Relaxed surfaces of Cd2Ge2As3P (C2)

Miller indices refer to the conventional cell with roughly a = 12.8 Å, b = 6.0 Å, c = 6.0 Å, beta = 117.3°. A slab's termination, or an adsorbate's site, needn't be the most stable one. Unless it was free, the lattice is the bulk crystal's, which may come from another functional.

A (11-1) slab (9 As, 6 Cd, 6 Ge and 3 P atoms), relaxed in r2SCAN+rVV10 with the first 8 atoms held:
24
Lattice="6.9328 0 0 -1.9526 6.6944 0 0 0 25.0774" pbc="T T F"
P 1.848 2.578 11.362
Cd 1.627 0.038 11.516
Ge 4.079 3.275 11.51
As 4.173 5.707 11.634
As 5.13 2.362 13.498
Cd 0.665 3.256 13.522
Ge 3.13 6.63 13.633
As 0.824 5.877 13.716
P 4.271 6.001 6.908
As 1.451 2.434 7.311
Cd 3.839 3.625 7.687
Ge 1.181 0.05 7.793
As 0.8 5.751 9.3
Cd 3.314 6.612 9.258
Ge 0.687 3.312 9.45
As 5.314 2.536 9.561
P 4.304 5.899 15.513
Ge -0.406 6.638 15.697
As 1.717 2.383 15.803
Cd 4.222 3.342 15.833
Cd 4.763 0.197 17.321
Ge 0.145 3.395 17.301
As 0.419 5.759 17.807
As 5.13 2.611 18.274

A (100) slab (18 As, 12 Cd, 12 Ge and 6 P atoms), relaxed in r2SCAN+rVV10:
48
Lattice="5.9207 0 0 0 11.758 0 0 0 31.0775" pbc="T T F"
As 1.107 9.601 7.042
As 5.004 11.073 7.063
Ge 3.051 10.32 8.526
Cd 5.591 1.17 8.776
Cd 0.305 7.839 8.759
Ge 2.283 3.725 8.882
As 1.843 5.934 9.757
As 1.806 0.106 9.99
P 4.257 2.986 9.996
P 4.221 8.834 9.966
Cd 0.11 4.416 11.193
Cd 0.055 10.267 11.248
Ge 3.094 7.356 11.348
Ge 3.129 1.516 11.437
As 4.587 6.015 12.725
As 1.583 8.675 12.729
As 4.582 0.144 12.797
As 1.581 2.84 12.76
Ge 0.143 1.481 14.179
Cd 3.024 4.499 14.195
Ge 0.12 7.359 14.155
Cd 2.991 10.353 14.189
As 4.721 2.987 15.539
P 1.388 5.935 15.527
As 4.707 8.866 15.539
P 1.388 0.04 15.55
Cd 3.024 1.476 16.883
Ge 0.143 4.494 16.898
Cd 2.991 7.38 16.889
Ge 0.12 10.374 16.922
As 1.581 3.135 18.318
As 4.582 5.83 18.281
As 1.583 9.058 18.349
As 4.587 11.718 18.353
Ge 3.129 4.459 19.64
Ge 3.094 10.377 19.729
Cd 0.055 7.466 19.83
Cd 0.11 1.558 19.885
P 4.257 2.989 21.081
As 1.806 5.869 21.088
P 4.221 8.899 21.111
As 1.843 0.041 21.321
Ge 2.283 2.25 22.195
Cd 5.591 4.805 22.302
Cd 0.305 9.894 22.319
Ge 3.051 7.412 22.551
As 5.004 6.659 24.014
As 1.107 8.132 24.036

A (11-1) slab (9 As, 6 Cd, 6 Ge and 3 P atoms), relaxed in r2SCAN+rVV10 with the first 8 atoms held:
24
Lattice="6.9328 0 0 -1.9526 6.6944 0 0 0 25.031" pbc="T T F"
As 0.725 5.718 11.362
Cd 3.193 6.612 11.385
Ge 0.678 3.291 11.497
As 5.305 2.538 11.579
P 1.848 2.578 13.397
Ge 4.079 3.275 13.545
Cd 1.627 0.038 13.552
As 4.173 5.707 13.669
As 5.059 2.415 6.793
As 0.777 6.104 7.257
Cd 0.332 3.501 7.668
Ge 4.921 0.331 7.798
Cd 4.236 3.256 9.234
P 4.362 5.858 9.205
Ge -0.346 6.624 9.354
As 1.752 2.357 9.539
As 5.143 2.37 15.518
Cd 0.736 3.132 15.664
Ge 3.108 6.639 15.678
As 0.815 5.808 15.78
Ge 1.313 0.317 17.256
Cd 3.693 3.553 17.365
P 4.19 6.093 17.663
As 1.459 2.441 18.186

A (101) slab (18 As, 12 Cd, 12 Ge and 6 P atoms), relaxed in r2SCAN+rVV10:
48
Lattice="5.9207 0 0 0 16.1172 0 0 0 24.7287" pbc="T T F"
As 1.608 16.075 6.791
As 1.923 4.384 6.984
P 1.255 12.339 7.113
As 1.657 8.565 7.291
Cd 0.532 2.259 7.593
Cd 0.309 6.282 7.753
Ge 0.397 14.377 7.775
Ge 0.328 10.434 7.955
Cd 2.913 12.471 9.12
Cd 2.741 0.419 9.204
Ge 2.909 4.431 9.161
As 4.409 2.48 9.301
P 4.233 6.38 9.32
Ge 2.965 8.322 9.344
As 4.379 10.327 9.379
As 4.539 14.521 9.382
As 1.486 4.349 11.18
P 1.214 0.463 11.282
Ge 5.873 2.455 11.278
Cd 5.815 6.448 11.335
As 1.622 8.475 11.385
As 1.462 12.68 11.364
Ge 5.886 14.598 11.428
Cd 5.893 10.528 11.579
Cd 2.932 0.556 13.15
As 4.583 2.609 13.343
Ge 2.925 12.603 13.301
Cd 2.855 4.636 13.393
P 4.174 10.621 13.447
As 4.422 14.521 13.365
As 4.446 6.735 13.548
Ge 2.913 8.629 13.451
As 1.579 12.68 15.347
As 1.418 0.757 15.35
Ge 0.004 2.763 15.385
P 1.273 4.704 15.409
As 1.449 8.604 15.428
Cd 5.701 10.665 15.525
Ge 5.869 6.654 15.567
Cd 5.873 14.731 15.608
Ge 3.288 0.65 16.774
Cd 3.269 4.803 16.976
Ge 3.357 12.825 16.954
Cd 3.492 8.825 17.136
As 4.618 2.52 17.438
P 4.215 14.862 17.615
As 4.883 6.701 17.745
As 4.569 11.127 17.937

A (30-1) slab (18 As, 12 Cd, 12 Ge and 6 P atoms), relaxed in r2SCAN+rVV10:
48
Lattice="5.9207 0 0 0 16.2563 0 0 0 24.6555" pbc="T T F"
As 1.532 12.418 6.79
P 1.171 8.074 7.087
As 1.788 16.21 7.057
As 1.422 3.783 7.29
Cd 2.539 10.122 7.644
Cd 2.654 6.128 7.669
Ge 2.703 14.122 7.816
Ge 2.791 1.94 7.936
Cd 0.203 12.074 9.12
Ge 0.22 8.011 9.154
Cd 0.092 15.993 9.158
As 4.659 1.981 9.344
As 4.724 6.002 9.281
As 4.594 9.918 9.331
Ge 0.139 3.997 9.36
P 4.399 14.029 9.38
As 1.599 8.023 11.195
P 1.413 3.857 11.33
Cd 3.06 5.829 11.331
Ge 3.153 9.901 11.319
As 1.803 11.947 11.265
As 1.636 15.883 11.328
Cd 3.01 1.868 11.442
Ge 3.155 13.978 11.38
Cd 0.05 11.799 13.213
Ge 0.193 3.767 13.336
Cd 0.1 7.839 13.325
P 4.374 9.81 13.326
As 4.597 14.041 13.327
Ge 0.194 15.945 13.275
As 4.764 1.72 13.391
As 4.559 5.644 13.46
As 1.634 3.75 15.324
Ge 3.1 9.671 15.296
As 1.699 11.687 15.312
P 1.439 15.895 15.275
As 1.763 7.665 15.375
Cd 3.164 1.594 15.536
Ge 3.181 5.657 15.502
Cd 3.052 13.931 15.498
Ge 5.751 11.727 16.72
Ge 5.663 15.802 16.839
Cd 5.499 3.546 17.012
Cd 5.614 7.54 16.986
As 4.383 9.885 17.365
P 4.131 5.593 17.569
As 4.748 13.714 17.599
As 4.492 1.249 17.866

A (110) slab (18 As, 12 Cd, 12 Ge and 6 P atoms), relaxed in r2SCAN+rVV10 with the first 22 atoms held:
48
Lattice="6.9328 0 0 -2.0287 10.6864 0 0 0 30.0597" pbc="T T F"
Cd -0.241 5.065 11.733
Cd 2.211 10.408 11.733
As 6.707 0.299 12.417
As 2.226 5.642 12.417
Cd 3.277 3.298 12.993
Cd -1.204 8.641 12.993
As 5.712 3.847 13.867
As 1.231 9.191 13.867
Ge -0.179 1.71 14.395
Ge 2.274 7.053 14.395
As 2.128 2.115 15.035
As 4.58 7.459 15.035
Ge 3.353 0.12 15.688
Ge 5.805 5.464 15.688
P 5.585 0.671 16.139
P 1.104 6.015 16.139
Cd 2.287 3.904 16.96
Cd 4.739 9.248 16.96
As 4.754 4.482 17.643
As 0.273 9.825 17.643
Cd 5.805 2.138 18.219
Cd 1.324 7.481 18.219
As 5.545 6.415 7.389
Cd 0.794 4.998 8.147
As 3.641 5.062 8.493
As -1.123 10.444 8.482
Cd 3.178 10.476 8.539
Ge 4.429 2.538 8.95
Ge -0.626 8.094 9.128
As 1.821 8.512 9.681
As -0.26 3.218 9.817
Ge 3.263 6.623 10.447
Ge 0.993 1.234 10.468
P 3.187 1.902 10.903
P 5.418 7.179 11.036
As 3.733 8.118 18.961
As 1.365 2.748 19.176
Ge 4.738 6.026 19.516
Ge 2.277 0.533 19.687
As 0.096 6.179 20.185
As 4.679 0.776 20.375
Ge 4.032 9.302 21.027
Ge 1.079 4.159 21.251
P 3.314 5.396 21.334
Cd 4.491 3.118 21.53
P -0.781 10.219 21.565
Cd 0.754 8.187 21.728
As 3.209 7.473 22.621

A (210) slab (18 As, 12 Cd, 12 Ge and 6 P atoms), relaxed in r2SCAN+rVV10 with the first 16 atoms held:
48
Lattice="5.879 0 0 0.0958 16.2473 0 0 0 24.7794" pbc="T T F"
P 2.939 7.44 11.244
Cd 4.502 13.685 11.319
Ge 4.399 1.509 11.417
As 3.069 3.539 11.403
Ge 4.371 5.591 11.395
Cd 4.364 9.555 11.392
As 2.81 11.67 11.395
As 2.987 15.845 11.509
P 5.831 1.473 13.271
Cd 1.515 7.719 13.346
Cd 1.377 3.589 13.419
As 5.702 5.704 13.422
Ge 1.508 11.79 13.444
As 0.177 13.82 13.43
Ge 1.479 15.873 13.422
As 5.879 9.879 13.536
P 2.815 3.069 6.95
As 2.454 7.37 7.066
As 3.132 15.506 7.072
As 2.803 11.702 7.323
Cd 3.897 5.288 7.681
Cd 4.024 9.339 7.698
Ge 3.917 1.373 7.814
Ge 4.173 13.549 7.971
Cd 1.566 3.469 9.211
Ge 1.575 7.471 9.291
P 0.139 13.469 9.266
Cd 1.548 15.591 9.277
As 5.726 1.421 9.387
As 5.872 5.585 9.441
As 0.164 9.482 9.355
Ge 1.465 11.512 9.366
P 2.939 11.751 15.328
Cd 4.461 1.677 15.448
As 2.823 15.941 15.436
As 2.995 3.863 15.507
Ge 4.384 5.888 15.467
As 3.046 7.891 15.48
Ge 4.435 9.919 15.546
Cd 4.457 13.807 15.577
Ge 1.073 3.849 16.853
Cd 1.038 12.017 17.049
Ge 1.027 16.044 17.025
Cd 0.966 7.981 17.087
P 5.69 5.671 17.39
As 0.014 1.893 17.747
As 5.371 10.018 17.746
As 5.749 14.253 17.913

A (001) slab (18 As, 12 Cd, 12 Ge and 6 P atoms), relaxed in r2SCAN+rVV10 with the first 22 atoms held:
48
Lattice="6.9328 0 0 -1.8765 10.7076 0 0 0 30.0287" pbc="T T F"
Cd 3.269 4.994 11.68
Cd -1.136 10.348 11.68
As 4.249 2.647 12.406
As -0.156 8.001 12.406
Cd -0.249 3.382 13.132
Cd 2.279 8.735 13.132
As 0.9 1.132 13.844
As 3.428 6.485 13.844
Ge 3.206 1.668 14.379
Ge -1.199 7.022 14.379
P -0.029 5.094 15.014
P 2.499 10.448 15.014
Ge 6.607 0.062 15.65
Ge 2.203 5.416 15.65
As 3.254 3.294 16.185
As -1.151 8.648 16.185
Cd 5.721 3.836 16.897
Cd 1.316 9.19 16.897
As -0.232 1.489 17.622
As 2.296 6.843 17.622
Cd 2.203 2.224 18.348
Cd 4.731 7.577 18.348
As 4.071 10.097 7.463
As 5.6 1.727 8.305
Cd -0.401 9.659 8.28
Cd 2.448 4.957 8.389
As 1.106 7.476 8.508
Ge 0.945 2.787 8.981
Ge 3.296 8.445 9.217
P 4.392 6.361 9.645
P 2.074 0.9 9.819
Ge 4.303 1.216 10.407
Ge -0.254 6.531 10.396
As 0.728 4.355 10.941
As 3.325 9.844 11.135
As 1.564 10.671 18.94
As 5.718 5.244 19.11
Ge 5.664 0.54 19.613
Ge 1.076 5.895 19.581
P 2.258 3.981 20.234
P 5.174 9.418 20.296
Ge 0.588 9.735 20.908
Ge 4.409 4.572 21.162
Cd 3.673 7.728 21.402
As 5.222 2.07 21.55
As 1.122 7.39 21.575
Cd 1.172 2.24 21.812
As 3.261 0.723 22.631

A (201) slab (24 As, 16 Cd, 16 Ge and 8 P atoms), relaxed in r2SCAN+rVV10:
64
Lattice="5.9207 0 0 0 20.7713 0 0 0 26.9745" pbc="T T F"
P 3.704 3.07 7.714
As 1.708 8.918 7.801
As 4.526 19.865 8.019
Ge 0.71 11.171 8.242
As 4.901 15.603 8.346
Ge 3.173 1.026 8.524
As 2.211 4.731 8.473
Cd 0.038 7.325 8.82
Cd 3.275 17.629 8.796
Cd 0.014 3.358 9.054
As 4.389 11.156 9.094
Cd 3.404 13.706 9.265
Ge 3.007 9.245 9.837
As 1.243 1.114 9.853
Ge 5.866 19.861 10.068
P 1.253 17.941 10.32
P 4.168 7.308 10.504
Ge 5.876 15.984 10.514
Ge 2.97 5.272 10.76
As 1.447 14.067 10.994
As 4.567 3.559 11.349
Cd 5.834 11.929 11.257
As 1.629 9.922 11.734
Cd 2.92 1.568 11.884
As 4.565 20.285 12.093
Cd 0.013 7.916 12.284
Cd 2.8 18.309 12.327
As 4.431 16.241 12.492
As 1.511 5.796 12.651
Ge 2.944 14.368 12.915
P 4.228 12.395 13.206
Ge 0.025 3.978 13.288
Ge 2.985 10.46 13.687
P 1.268 2.043 13.768
Ge 5.904 0.07 14.059
As 4.471 8.642 14.323
As 1.471 18.968 14.482
Cd 5.76 16.9 14.648
Cd 2.974 6.522 14.691
As 1.604 14.925 14.881
Cd 5.88 12.87 15.091
As 4.589 4.516 15.24
As 1.606 10.879 15.625
Cd 2.874 2.509 15.717
As 4.408 0.371 15.981
Ge 0.01 9.166 16.214
P 1.208 7.13 16.47
Ge 2.915 19.226 16.461
P 4.213 17.268 16.655
Ge 2.905 15.349 16.907
Ge 0.046 5.193 17.137
As 4.204 13.324 17.122
Cd 0.444 0.732 17.709
As 1.429 3.282 17.881
Cd 2.975 11.08 17.921
Cd 2.998 7.113 18.155
Cd 0.314 17.581 18.179
As 5.171 9.707 18.502
Ge 0.213 13.412 18.45
As 1.94 19.607 18.628
Ge 3.67 3.267 18.733
As 1.566 15.345 18.955
As 4.669 5.52 19.173
P 0.744 11.368 19.26

A (310) slab (24 As, 16 Cd, 16 Ge and 8 P atoms), relaxed in r2SCAN+rVV10 with the first 24 atoms held:
64
Lattice="5.879 0 0 0.0958 20.9583 0 0 0 26.9508" pbc="T T F"
Cd 4.502 4.757 11.43
Cd 1.611 15.237 11.43
As 2.81 2.795 11.895
As 5.797 13.274 11.895
Cd 4.364 0.719 12.301
Cd 1.472 11.198 12.301
P 0.048 9.095 12.565
P 3.035 19.574 12.565
Ge 1.479 7.311 13.071
Ge 4.467 17.79 13.071
As 0.177 5.298 13.475
As 3.165 15.777 13.475
Ge 1.508 3.309 13.882
Ge 4.495 13.788 13.882
As 5.879 1.452 14.342
As 2.987 11.931 14.342
Cd 4.502 9.775 14.573
Cd 1.611 20.254 14.573
As 2.81 7.813 15.038
As 5.797 18.292 15.038
Cd 4.364 5.737 15.444
Cd 1.472 16.216 15.444
P 2.939 3.633 15.708
P 5.927 14.112 15.708
As 3.818 6.465 7.454
As 2.922 2.305 7.883
As 5.756 12.537 7.905
Ge 4.312 4.261 8.301
Ge 0.964 14.693 8.447
As 2.568 18.836 8.444
As 5.445 8.034 8.54
Cd 1.169 10.44 8.651
Cd 4.117 20.935 8.685
Cd 1.613 6.476 9.039
P 3.07 14.602 9.351
Cd 4.137 16.996 9.375
P 0.309 4.29 9.539
Ge 1.512 2.33 9.902
Ge 4.411 12.744 9.911
As 0.187 0.329 10.29
As 3.16 10.665 10.339
Ge 1.675 19.282 10.636
Ge 4.52 8.654 10.736
As 2.969 6.891 11.239
As 0.123 17.428 11.182
Ge 1.527 12.423 16.228
Ge 4.428 1.842 16.303
As 0.167 10.412 16.607
As 3.165 20.77 16.659
Ge 1.433 8.351 17.031
Ge 4.53 18.796 17.04
As 3.276 16.755 17.349
Cd 1.162 3.961 17.499
As 0.033 6.414 17.592
Cd 4.593 14.479 17.848
Cd 0.964 0.09 18.227
Cd 4.011 10.585 18.25
As 2.468 13.046 18.406
As 5.368 2.252 18.488
Ge 3.69 6.422 18.479
Ge 1.31 16.839 18.602
P 2.758 8.536 18.917
P 5.91 18.755 18.939
As 0.844 14.625 19.494

A (10-1) slab (24 As, 16 Cd, 16 Ge and 8 P atoms), relaxed in r2SCAN+rVV10:
64
Lattice="11.125 0 0 0 11.8414 0 0 0 26.1375" pbc="T T F"
As 10.289 10.778 7.084
As 7.797 7.873 7.321
P 6.328 9.711 7.274
As 8.729 0.861 7.355
Ge 10.02 2.96 8.326
Ge 6.745 5.731 8.538
Cd 5.178 3.563 8.689
Ge 9.482 9.097 8.758
Ge 7.157 11.429 8.767
Cd 4.572 9.025 8.9
Cd 0.847 11.603 8.868
Cd 1.333 5.912 9.492
As 8.383 4.316 9.727
As 5.599 1.169 9.891
P 11.105 1.766 10.098
P 10.947 7.732 10.091
As 5.481 6.993 10.203
As 2.711 10.309 10.152
As 2.969 4.166 10.312
As 8.337 10.272 10.483
Cd 9.596 5.867 11.407
Cd 6.979 2.946 11.495
Ge 4.14 11.79 11.494
Cd 9.933 0.137 11.617
Ge 1.351 2.812 11.602
Ge 1.323 8.852 11.567
Ge 4.143 5.781 11.76
Cd 6.688 8.721 11.755
As 2.755 1.339 12.903
As 2.692 7.359 12.919
As 11.025 4.252 12.992
P 5.379 10.482 13.034
P 5.645 4.561 13.103
As 11.124 10.173 13.146
As 8.332 1.438 13.218
As 8.268 7.26 13.234
Cd 4.335 2.8 14.383
Ge 6.881 11.702 14.377
Cd 1.09 6.057 14.521
Ge 9.673 8.733 14.536
Ge 9.701 2.932 14.571
Ge 6.884 5.869 14.643
Cd 4.045 8.867 14.643
Cd 1.428 11.788 14.731
As 2.687 4.351 15.655
As 8.054 10.087 15.825
As 5.542 1.072 15.935
P 0.077 1.812 16.047
As 8.313 4.389 15.985
P 11.044 7.687 16.039
As 5.425 7.089 16.246
As 2.641 10.237 16.41
Cd 9.691 11.833 16.645
Cd 6.452 3.104 17.237
Cd 10.177 5.683 17.269
Ge 1.542 3.176 17.379
Ge 3.866 5.508 17.371
Cd 5.846 9.484 17.448
Ge 4.279 11.651 17.599
Ge 1.004 8.88 17.812
As 3.227 1.952 18.817
As 2.294 6.782 18.783
P 4.695 3.791 18.863
As 0.735 4.857 19.053

A (20-1) slab (18 As, 12 Cd, 12 Ge and 6 P atoms), relaxed in r2SCAN+rVV10 with the first 24 atoms held:
48
Lattice="6.9733 0 0 -1.9463 10.7214 0 0 0 30.5386" pbc="T T F"
Cd 4.871 0.976 11.748
Cd 0.411 6.336 11.748
P 3.889 3.251 12.369
P -0.571 8.611 12.369
Cd 1.512 2.551 12.99
Cd 4.026 7.911 12.99
As 0.244 4.71 13.802
As 2.757 10.071 13.802
Ge 4.901 4.15 14.281
Ge 0.441 9.51 14.281
As 1.209 0.811 14.959
As 3.722 6.171 14.959
Ge 5.874 0.424 15.637
Ge 1.415 5.784 15.637
As 4.824 2.562 16.116
As 0.364 7.923 16.116
Cd 2.353 2.157 16.928
Cd 4.866 7.517 16.928
P 1.37 4.431 17.549
P 3.884 9.792 17.549
Cd 5.967 3.732 18.169
Cd 1.507 9.092 18.169
As 2.185 0.53 18.981
As 4.698 5.891 18.981
P 2.324 6.457 7.575
Cd -0.028 7.114 8.176
As 2.678 4.249 8.387
As 5.272 9.059 8.477
Ge 3.076 8.122 9.185
As 1.895 10.321 9.52
Ge 0.729 3.336 9.617
As -0.843 5.083 9.731
Ge -0.339 9.881 10.364
Ge 3.896 4.683 10.542
As 0.435 1.339 10.859
As 2.888 6.75 11.121
Ge 2.4 5.255 19.485
Ge 4.94 10.675 19.482
As 5.576 1.93 20.105
As 1.137 7.289 20.147
Ge -1.204 7 20.9
Ge 3.388 1.161 21.011
As 2.247 3.452 21.263
Cd 2.457 9.122 21.46
As 5.055 9.295 21.507
Cd -0.34 3.685 21.729
Cd 3.831 4.888 22.582
P -0.959 5.859 22.926
